Relaxed structures from a DFT study of the aqueous cleavage of the Si-N bond of Si(NH2)3-NHSiH3 (a cluster model of silicon nitride) by NH2O⁻; 3 further explicit waters

They can include metastable forms and fragments. Learned potentials proposed many of the starting structures.

The reactants' complex (18 H, 5 N, 4 O and 2 Si atoms, charge -1, singlet), relaxed in B3LYP-D4 in a continuum of water:
29
pbc="F F F"
N 0.376 -1.141 -2.319
Si -0.702 0.07 -1.709
N -0.786 1.291 -2.92
N -2.101 -0.84 -1.23
N -0.191 0.904 -0.299
Si 0.77 2.327 -0.208
O 0.048 -0.514 2.196
N 1.473 -0.614 2.168
O 2.409 -1.558 -0.257
O -0.691 1.312 3.836
O -1.093 -2.508 0.927
H 0.04 -2.1 -2.398
H 0.969 -0.916 -3.116
H -0.884 1.025 -3.897
H -1.288 2.158 -2.738
H -2.535 -1.437 -1.934
H -2.833 -0.331 -0.734
H -0.206 0.364 0.592
H 0.05 3.534 -0.7
H 2.037 2.249 -0.989
H 1.127 2.554 1.217
H 1.851 0.319 2.373
H 1.76 -1.189 2.968
H 2.053 -1.209 0.617
H 1.703 -1.384 -0.921
H -0.402 0.557 3.199
H -0.852 0.877 4.685
H -1.477 -2.03 0.156
H -0.623 -1.772 1.436

The products' complex (18 H, 5 N, 4 O and 2 Si atoms, charge -1, singlet), relaxed in B3LYP-D4 in a continuum of water:
29
pbc="F F F"
N -1.099 -0.083 0.54
Si 0.34 0.911 0.429
N 1.174 0.937 -1.122
N 0.978 1.758 1.853
N -0.72 -1.026 -2.518
Si -2.397 -1.044 -2.09
O 1.26 -0.623 0.922
N 2.673 -0.499 1.104
O -0.683 1.078 3.932
O 0.8 -2.696 -0.743
O -0.618 2.364 0.019
H -1.056 -0.993 0.988
H -1.985 0.371 0.74
H -1.324 0.473 3.53
H 2.043 0.422 -1.242
H 1.913 1.445 2.117
H 0.256 -2.262 -1.441
H -0.116 -0.306 -2.085
H -2.717 -1.967 -0.974
H -3.104 -1.582 -3.291
H -2.997 0.284 -1.798
H 3.112 -0.919 0.276
H 2.9 -1.14 1.869
H 0.96 -1.953 -0.1
H -1.207 2.209 -0.732
H -0.521 -1.088 -3.517
H 1.227 1.823 -1.619
H -0.073 1.332 3.166
H 0.981 2.775 1.787

An intermediate (18 H, 5 N, 4 O and 2 Si atoms, charge -1, singlet), relaxed in B3LYP-D4 in a continuum of water:
29
pbc="F F F"
N -1.853 0.038 -0.282
Si -0.163 -0.497 -0.437
N -0.486 -1.98 0.632
N 0.356 -1.449 -1.85
N 1.089 0.077 0.687
Si 1.679 1.692 0.743
O 0.267 1.053 -1.309
N -0.529 1.49 -2.406
O -2.053 1.554 1.983
O 3.021 -1.551 -1.022
O -1.353 -1.056 3.056
H -2.541 -0.691 -0.101
H -2.175 0.6 -1.07
H -1.187 -2.614 0.24
H 0.348 -2.554 0.775
H -0.028 -2.388 -1.939
H 0.318 -0.988 -2.758
H 1.176 -0.44 1.559
H 2.637 2.071 -0.329
H 2.467 1.785 2.016
H 0.657 2.773 0.854
H 0.103 1.541 -3.212
H -0.767 2.467 -2.203
H -1.965 1.039 1.114
H -1.314 2.181 1.971
H 2.794 -0.976 -0.267
H 2.12 -1.618 -1.453
H -1.034 -1.429 2.166
H -1.583 -0.13 2.844

An intermediate (18 H, 5 N, 4 O and 2 Si atoms, charge -1, singlet), relaxed in B3LYP-D4 in a continuum of water:
29
pbc="F F F"
N 1.149 1.016 0.482
Si -0.556 0.588 0.502
N -1.751 1.725 -0.046
N -0.956 -1.096 0.816
N -0.332 0.027 -1.529
Si 0.049 1.225 -2.782
O -0.639 1.063 2.202
N -1.835 0.702 2.905
O 2.895 -1.187 0.083
O 1.457 -2.052 -1.891
O 1.223 -2.501 1.905
H 1.493 1.519 -0.335
H 1.445 1.535 1.308
H -2.306 2.217 0.65
H -2.292 1.594 -0.896
H -1.305 -1.669 0.051
H -1.61 -1.172 1.598
H 0.369 -0.779 -1.597
H 0.51 0.538 -4.013
H -1.164 2.014 -3.087
H 1.129 2.11 -2.291
H -1.517 0.425 3.838
H -2.349 1.577 3.052
H 2.374 -1.578 -0.708
H 2.345 -0.391 0.303
H -1.229 -0.41 -1.774
H 1.023 -2.876 -1.625
H 1.95 -2.145 1.344
H 0.431 -2.019 1.538
